Relaxed structures from a DFT study of interstitial K at the Lomer edge dislocation in Si (Fd-3m)

They can include metastable forms and reference structures, such as a clean host or a free molecule. Learned potentials proposed many of the starting structures, and made any amorphous part.

The defect in the dipole's cell (KSi560, charge +1), relaxed in r2SCAN:
561
Lattice="19.118 -19.3038 -1.9265 19.1181 19.3038 1.9234 0 0 15.3992" pbc="T T T"
Si 19.186 -17.256 -0.001
Si 21.205 -15.877 -0.002
Si 17.384 -15.838 0
Si 23.468 -11.758 -0.002
Si 15.899 -11.679 -0.004
Si 19.637 -11.738 -0.002
Si 12.132 -11.547 0
Si 25.456 -10.413 0.003
Si 10.204 -10.277 -0.001
Si 14.06 -10.287 -0.001
Si 17.794 -10.315 -0.004
Si 21.567 -10.348 -0.003
Si 8.29 -6.463 -0.002
Si 12.142 -6.462 -0.003
Si 15.864 -6.298 -0.005
Si 19.603 -6.162 -0.019
Si 23.505 -6.14 -0.043
Si 31.355 -6.145 0.026
Si 10.216 -5.235 -0.002
Si 6.504 -5.018 0
Si 13.93 -5.016 -0.003
Si 17.627 -4.806 -0.007
Si 21.494 -4.77 -0.023
Si 25.515 -4.823 0.013
Si 33.365 -4.772 0.011
Si 9.011 -1.248 -0.001
Si 11.392 -1.249 -0.001
Si 5.411 -0.768 0
Si 14.978 -0.766 -0.003
Si 1.534 -0.711 0.001
Si 18.833 -0.696 -0.001
Si 35.89 -0.673 -0.001
Si 31.953 -0.551 -0.012
Si 27.415 -6.269 0.116
Si 29.348 -4.843 0.143
Si 22.593 -0.512 0.066
Si 26.315 -0.404 0.067
Si 24.341 0.974 0.096
Si 18.837 -18.599 1.923
Si 17.578 -14.484 1.925
Si 21.386 -14.509 1.923
Si 23.39 -13.157 1.924
Si 19.533 -13.106 1.923
Si 15.823 -12.994 1.92
Si 10.212 -8.994 1.922
Si 14.069 -9.002 1.922
Si 17.81 -8.969 1.915
Si 25.443 -9.005 1.948
Si 21.585 -8.939 1.909
Si 8.276 -7.735 1.924
Si 12.147 -7.736 1.922
Si 15.916 -7.614 1.92
Si 23.519 -7.555 1.905
Si 19.663 -7.542 1.909
Si 10.204 -3.992 1.924
Si 6.589 -3.718 1.924
Si 13.818 -3.72 1.924
Si 17.405 -3.456 1.92
Si 21.233 -3.428 1.916
Si 25.172 -3.357 1.887
Si 33.463 -3.354 1.922
Si 29.3 -3.135 1.886
Si 8.514 -2.479 1.924
Si 11.893 -2.479 1.924
Si 4.989 -2.099 1.925
Si 15.414 -2.097 1.921
Si 19.21 -2.045 1.918
Si 23.049 -1.989 1.896
Si 35.563 -2.026 1.923
Si 26.995 -1.861 1.886
Si 31.562 -1.914 1.906
Si 7.937 1.883 1.925
Si 12.449 1.885 1.925
Si 3.93 2.013 1.925
Si 16.443 2.023 1.927
Si 34.512 2.103 1.925
Si 30.97 2.472 1.926
Si 10.193 3.091 1.925
Si 6.038 3.327 1.925
Si 14.34 3.333 1.926
Si 18.255 3.471 1.938
Si 32.904 3.715 1.915
Si 25.67 3.793 1.947
Si 29.289 3.998 1.918
Si 8.264 7.444 1.928
Si 12.144 7.446 1.928
Si 16.041 7.564 1.929
Si 19.869 7.59 1.93
Si 23.608 7.655 1.929
Si 27.386 7.77 1.925
Si 10.21 8.872 1.934
Si 14.063 8.909 1.931
Si 17.947 8.969 1.928
Si 21.717 9.007 1.926
Si 25.46 9.029 1.925
Si 23.692 13.003 1.923
Si 16.134 13.118 1.93
Si 19.987 13.114 1.924
Si 18.123 14.495 1.926
Si 21.938 14.493 1.924
Si 27.4 -7.643 2.014
Si 20.258 2.114 1.958
Si 24.014 2.241 2.015
Si 27.568 2.514 1.961
Si 22.04 3.554 1.959
Si 19.186 -17.257 3.848
Si 21.203 -15.88 3.846
Si 17.383 -15.843 3.849
Si 15.9 -11.677 3.845
Si 19.638 -11.731 3.843
Si 12.132 -11.551 3.848
Si 10.213 -10.268 3.849
Si 14.059 -10.289 3.847
Si 17.794 -10.311 3.842
Si 21.567 -10.339 3.84
Si 8.282 -6.464 3.85
Si 12.129 -6.466 3.849
Si 15.841 -6.306 3.848
Si 19.549 -6.189 3.845
Si 23.41 -6.172 3.844
Si 27.351 -6.07 3.845
Si 31.273 -6.051 3.843
Si 10.206 -5.235 3.849
Si 6.497 -5.017 3.85
Si 13.912 -5.019 3.849
Si 17.594 -4.812 3.846
Si 21.414 -4.8 3.843
Si 25.295 -4.747 3.835
Si 33.33 -4.748 3.848
Si 29.299 -4.585 3.838
Si 9.01 -1.248 3.849
Si 11.392 -1.249 3.849
Si 5.409 -0.769 3.85
Si 14.986 -0.768 3.848
Si 1.532 -0.712 3.85
Si 18.856 -0.707 3.847
Si 22.724 -0.654 3.842
Si 35.89 -0.671 3.847
Si 31.94 -0.558 3.841
Si 26.643 -0.528 3.841
Si 7.545 0.534 3.849
Si 12.85 0.537 3.848
Si 3.597 0.66 3.849
Si 16.791 0.667 3.847
Si 20.653 0.728 3.847
Si 34.082 0.761 3.845
Si 33.009 5.021 3.843
Si 29.307 5.246 3.847
Si 31.232 6.477 3.845
Si 21.726 10.342 3.849
Si 25.466 10.314 3.847
Si 23.619 11.696 3.848
Si 22.119 15.847 3.849
Si 18.29 15.868 3.849
Si 20.306 17.25 3.848
Si 23.457 -11.765 3.856
Si 25.438 -10.421 3.866
Si 24.506 0.805 3.852
Si 30.487 1.239 3.852
Si 28.105 1.254 3.856
Si 10.195 4.547 3.852
Si 6.165 4.721 3.851
Si 14.221 4.726 3.853
Si 18.096 4.83 3.862
Si 21.892 4.883 3.878
Si 25.604 5.08 3.869
Si 8.232 6.004 3.854
Si 12.159 6.006 3.855
Si 16.099 6.171 3.858
Si 19.945 6.239 3.863
Si 23.666 6.35 3.857
Si 27.4 6.505 3.856
Si 10.237 10.29 3.881
Si 14.083 10.329 3.867
Si 17.959 10.357 3.851
Si 16.041 11.726 3.857
Si 12.164 11.752 3.881
Si 19.879 11.754 3.85
Si 18.837 -18.599 5.773
Si 17.579 -14.479 5.771
Si 21.379 -14.515 5.773
Si 23.378 -13.169 5.772
Si 19.536 -13.099 5.772
Si 15.826 -12.988 5.776
Si 10.207 -8.995 5.777
Si 14.061 -9.005 5.773
Si 17.794 -8.98 5.773
Si 21.561 -8.956 5.772
Si 25.448 -8.961 5.772
Si 29.316 -8.955 5.772
Si 8.272 -7.735 5.775
Si 12.141 -7.737 5.776
Si 15.906 -7.618 5.773
Si 19.641 -7.558 5.773
Si 23.481 -7.577 5.772
Si 27.375 -7.508 5.772
Si 10.202 -3.993 5.774
Si 6.588 -3.718 5.775
Si 13.816 -3.72 5.774
Si 17.402 -3.457 5.773
Si 21.231 -3.431 5.772
Si 25.168 -3.347 5.772
Si 33.453 -3.349 5.772
Si 29.3 -3.121 5.772
Si 8.512 -2.479 5.774
Si 11.891 -2.48 5.774
Si 4.987 -2.1 5.775
Si 15.413 -2.098 5.773
Si 19.211 -2.049 5.773
Si 23.066 -2.009 5.772
Si 35.558 -2.024 5.772
Si 27.047 -1.887 5.773
Si 31.554 -1.905 5.772
Si 7.937 1.881 5.774
Si 12.454 1.881 5.774
Si 3.929 2.011 5.774
Si 16.456 2.016 5.772
Si 20.305 2.067 5.772
Si 24.088 2.133 5.773
Si 34.51 2.095 5.772
Si 27.608 2.498 5.772
Si 30.994 2.479 5.774
Si 10.195 3.086 5.774
Si 6.038 3.324 5.774
Si 14.35 3.325 5.772
Si 18.286 3.444 5.772
Si 22.097 3.493 5.773
Si 32.918 3.723 5.773
Si 25.692 3.751 5.773
Si 29.309 3.999 5.773
Si 8.259 7.447 5.781
Si 12.146 7.44 5.788
Si 16.037 7.569 5.781
Si 19.86 7.608 5.775
Si 23.61 7.666 5.773
Si 27.396 7.784 5.773
Si 10.213 8.866 5.797
Si 14.06 8.91 5.789
Si 17.939 8.979 5.777
Si 21.716 9.014 5.774
Si 25.464 9.035 5.773
Si 23.685 13.006 5.773
Si 16.107 13.136 5.774
Si 19.974 13.119 5.774
Si 18.106 14.5 5.774
Si 21.928 14.494 5.773
Si 19.183 -17.257 7.698
Si 21.201 -15.88 7.699
Si 17.384 -15.836 7.695
Si 23.457 -11.764 7.688
Si 15.9 -11.675 7.704
Si 19.637 -11.732 7.702
Si 12.132 -11.546 7.699
Si 25.438 -10.421 7.679
Si 10.204 -10.276 7.7
Si 14.06 -10.285 7.701
Si 17.794 -10.31 7.705
Si 21.566 -10.339 7.704
Si 8.282 -6.464 7.701
Si 12.129 -6.465 7.701
Si 15.841 -6.306 7.699
Si 19.549 -6.188 7.7
Si 23.41 -6.172 7.7
Si 27.35 -6.07 7.699
Si 31.273 -6.051 7.701
Si 10.205 -5.235 7.7
Si 6.497 -5.017 7.7
Si 13.913 -5.019 7.7
Si 17.594 -4.812 7.699
Si 21.414 -4.8 7.701
Si 25.295 -4.747 7.708
Si 33.33 -4.748 7.697
Si 29.299 -4.586 7.705
Si 9.01 -1.248 7.699
Si 11.392 -1.249 7.7
Si 5.409 -0.769 7.699
Si 14.986 -0.768 7.698
Si 1.532 -0.713 7.699
Si 18.856 -0.707 7.699
Si 22.724 -0.654 7.703
Si 35.89 -0.671 7.696
Si 31.94 -0.558 7.704
Si 26.643 -0.528 7.704
Si 7.544 0.534 7.699
Si 12.85 0.536 7.699
Si 3.597 0.66 7.699
Si 16.791 0.667 7.698
Si 20.653 0.728 7.697
Si 24.506 0.805 7.693
Si 34.082 0.761 7.699
Si 30.487 1.238 7.694
Si 28.105 1.253 7.689
Si 10.195 4.541 7.698
Si 6.161 4.717 7.699
Si 14.228 4.716 7.697
Si 18.101 4.824 7.686
Si 21.895 4.882 7.669
Si 33.012 5.024 7.701
Si 25.605 5.08 7.677
Si 29.308 5.247 7.698
Si 8.23 5.998 7.698
Si 12.168 5.989 7.698
Si 16.106 6.162 7.693
Si 19.948 6.237 7.684
Si 23.668 6.35 7.689
Si 27.402 6.505 7.691
Si 31.234 6.478 7.7
Si 21.721 10.344 7.698
Si 25.462 10.314 7.699
Si 14.055 10.362 7.699
Si 17.948 10.364 7.7
Si 16.028 11.738 7.7
Si 23.615 11.696 7.698
Si 12.123 11.808 7.699
Si 19.873 11.756 7.699
Si 22.116 15.847 7.698
Si 18.285 15.869 7.699
Si 20.303 17.249 7.698
Si 27.401 -7.643 9.531
Si 24.015 2.24 9.531
Si 18.836 -18.599 9.623
Si 17.575 -14.483 9.622
Si 21.384 -14.509 9.622
Si 23.389 -13.156 9.62
Si 19.531 -13.105 9.623
Si 15.818 -12.995 9.627
Si 10.209 -8.998 9.625
Si 14.068 -9.001 9.626
Si 17.81 -8.967 9.632
Si 25.443 -9.005 9.597
Si 21.584 -8.939 9.635
Si 8.274 -7.737 9.625
Si 12.144 -7.738 9.626
Si 15.916 -7.614 9.628
Si 23.518 -7.555 9.639
Si 19.664 -7.541 9.636
Si 10.204 -3.992 9.625
Si 6.589 -3.719 9.625
Si 13.818 -3.719 9.625
Si 17.405 -3.456 9.625
Si 21.233 -3.428 9.629
Si 33.464 -3.355 9.623
Si 8.514 -2.479 9.625
Si 11.893 -2.479 9.625
Si 4.988 -2.1 9.625
Si 15.414 -2.097 9.625
Si 19.21 -2.045 9.628
Si 23.049 -1.989 9.649
Si 35.563 -2.026 9.621
Si 31.562 -1.914 9.638
Si 7.936 1.881 9.624
Si 12.45 1.882 9.623
Si 3.928 2.011 9.624
Si 16.445 2.02 9.621
Si 20.26 2.112 9.588
Si 34.512 2.104 9.617
Si 27.569 2.514 9.583
Si 30.971 2.473 9.619
Si 10.193 3.086 9.623
Si 6.036 3.324 9.623
Si 14.344 3.327 9.624
Si 18.258 3.468 9.609
Si 22.041 3.552 9.588
Si 32.904 3.717 9.629
Si 25.67 3.793 9.599
Si 29.289 3.999 9.627
Si 8.259 7.446 9.616
Si 12.147 7.44 9.608
Si 16.043 7.562 9.613
Si 19.87 7.589 9.616
Si 23.608 7.655 9.616
Si 27.386 7.77 9.621
Si 10.214 8.866 9.599
Si 14.064 8.906 9.607
Si 17.948 8.968 9.617
Si 21.717 9.007 9.619
Si 25.46 9.029 9.621
Si 23.685 13.005 9.623
Si 16.107 13.136 9.624
Si 19.975 13.118 9.624
Si 18.107 14.5 9.623
Si 21.928 14.494 9.623
Si 25.172 -3.358 9.656
Si 29.3 -3.136 9.657
Si 26.995 -1.862 9.659
Si 27.416 -6.269 11.428
Si 29.35 -4.844 11.4
Si 24.342 0.974 11.45
Si 19.18 -17.256 11.548
Si 21.202 -15.877 11.547
Si 17.379 -15.836 11.548
Si 23.468 -11.758 11.546
Si 15.899 -11.676 11.549
Si 19.636 -11.737 11.548
Si 12.129 -11.548 11.549
Si 25.455 -10.413 11.541
Si 10.203 -10.277 11.55
Si 14.058 -10.288 11.549
Si 17.795 -10.314 11.55
Si 21.567 -10.347 11.548
Si 12.141 -6.463 11.55
Si 31.356 -6.146 11.518
Si 6.504 -5.019 11.549
Si 25.515 -4.824 11.53
Si 33.366 -4.774 11.532
Si 9.011 -1.248 11.549
Si 5.411 -0.768 11.549
Si 14.978 -0.767 11.55
Si 1.533 -0.711 11.548
Si 18.834 -0.697 11.548
Si 35.889 -0.673 11.544
Si 22.594 -0.513 11.479
Si 26.315 -0.405 11.479
Si 7.546 0.535 11.549
Si 12.845 0.538 11.549
Si 3.598 0.661 11.549
Si 16.775 0.672 11.549
Si 20.566 0.801 11.516
Si 34.09 0.777 11.545
Si 30.434 1.231 11.531
Si 27.968 1.295 11.526
Si 10.194 4.547 11.545
Si 6.163 4.721 11.546
Si 14.22 4.726 11.545
Si 18.095 4.828 11.541
Si 21.894 4.873 11.537
Si 25.589 5.07 11.539
Si 29.302 5.254 11.546
Si 8.231 6.004 11.544
Si 12.159 6.007 11.542
Si 16.099 6.17 11.543
Si 19.947 6.233 11.543
Si 23.661 6.349 11.542
Si 27.387 6.498 11.547
Si 31.229 6.481 11.546
Si 10.238 10.289 11.516
Si 14.085 10.325 11.53
Si 21.727 10.336 11.546
Si 25.465 10.309 11.547
Si 17.962 10.35 11.543
Si 12.166 11.75 11.515
Si 16.044 11.722 11.539
Si 19.881 11.75 11.546
Si 23.619 11.692 11.547
Si 22.119 15.847 11.548
Si 18.29 15.867 11.548
Si 20.306 17.249 11.548
Si 8.29 -6.464 11.55
Si 15.865 -6.298 11.552
Si 19.603 -6.161 11.565
Si 23.504 -6.141 11.586
Si 10.215 -5.236 11.55
Si 13.929 -5.017 11.55
Si 17.627 -4.805 11.553
Si 21.494 -4.77 11.568
Si 11.392 -1.249 11.55
Si 31.951 -0.55 11.555
Si 33.001 5.02 11.553
Si 18.838 -18.598 13.473
Si 17.576 -14.483 13.474
Si 21.385 -14.509 13.472
Si 23.39 -13.157 13.472
Si 19.533 -13.106 13.473
Si 15.819 -12.996 13.47
Si 10.208 -8.998 13.474
Si 14.067 -9.002 13.473
Si 17.807 -8.974 13.473
Si 21.578 -8.955 13.472
Si 25.47 -8.989 13.472
Si 8.274 -7.738 13.474
Si 12.144 -7.738 13.474
Si 15.916 -7.617 13.473
Si 19.662 -7.553 13.472
Si 23.517 -7.589 13.472
Si 27.414 -7.578 13.472
Si 10.219 -3.99 13.474
Si 28.953 -3.876 13.471
Si 6.598 -3.72 13.474
Si 13.841 -3.714 13.473
Si 26.388 -3.715 13.471
Si 17.461 -3.439 13.473
Si 33.559 -3.405 13.471
Si 21.401 -3.347 13.472
Si 8.523 -2.482 13.474
Si 11.909 -2.476 13.474
Si 4.999 -2.099 13.474
Si 15.444 -2.091 13.473
Si 19.284 -2.022 13.473
Si 31.728 -1.96 13.471
Si 35.609 -2.03 13.471
Si 23.073 -1.652 13.473
Si 25.556 -1.552 13.472
K 28.841 -0.872 13.472
Si 7.935 1.884 13.473
Si 12.446 1.886 13.473
Si 3.927 2.013 13.474
Si 16.438 2.026 13.473
Si 20.258 2.109 13.472
Si 34.506 2.106 13.471
Si 24.015 2.196 13.472
Si 27.564 2.539 13.472
Si 30.943 2.455 13.473
Si 10.191 3.092 13.473
Si 6.037 3.327 13.473
Si 14.337 3.335 13.473
Si 18.255 3.47 13.472
Si 22.049 3.537 13.473
Si 32.883 3.704 13.472
Si 25.646 3.783 13.472
Si 29.29 4.01 13.473
Si 8.264 7.444 13.469
Si 12.144 7.445 13.47
Si 16.041 7.564 13.471
Si 19.868 7.589 13.472
Si 23.607 7.652 13.472
Si 27.384 7.77 13.473
Si 10.21 8.872 13.464
Si 14.063 8.909 13.467
Si 17.947 8.968 13.472
Si 21.717 9.006 13.472
Si 25.458 9.029 13.473
Si 23.692 13.001 13.472
Si 16.135 13.115 13.466
Si 19.988 13.112 13.471
Si 18.123 14.494 13.471
Si 21.938 14.491 13.472
Si 7.546 0.536 15.399
Si 12.844 0.54 15.398
Si 3.599 0.662 15.399
Si 16.773 0.674 15.397
Si 20.565 0.803 15.429
Si 34.091 0.777 15.397
Si 30.434 1.23 15.413
Si 27.968 1.295 15.418
Si 10.195 4.548 15.399
Si 6.165 4.721 15.398
Si 14.22 4.727 15.4
Si 18.095 4.828 15.403
Si 21.893 4.873 15.408
Si 33.002 5.019 15.391
Si 25.589 5.07 15.405
Si 29.302 5.254 15.399
Si 8.233 6.005 15.398
Si 12.159 6.007 15.399
Si 16.099 6.171 15.4
Si 19.947 6.234 15.401
Si 23.661 6.349 15.402
Si 27.388 6.498 15.399
Si 31.229 6.481 15.399
Si 10.225 10.303 15.398
Si 14.082 10.33 15.399
Si 21.727 10.336 15.398
Si 25.464 10.309 15.398
Si 17.961 10.351 15.399
Si 16.043 11.724 15.399
Si 23.619 11.692 15.398
Si 12.157 11.753 15.398
Si 19.881 11.75 15.398
Si 22.134 15.844 15.398
Si 18.324 15.858 15.398
Si 20.324 17.249 15.397
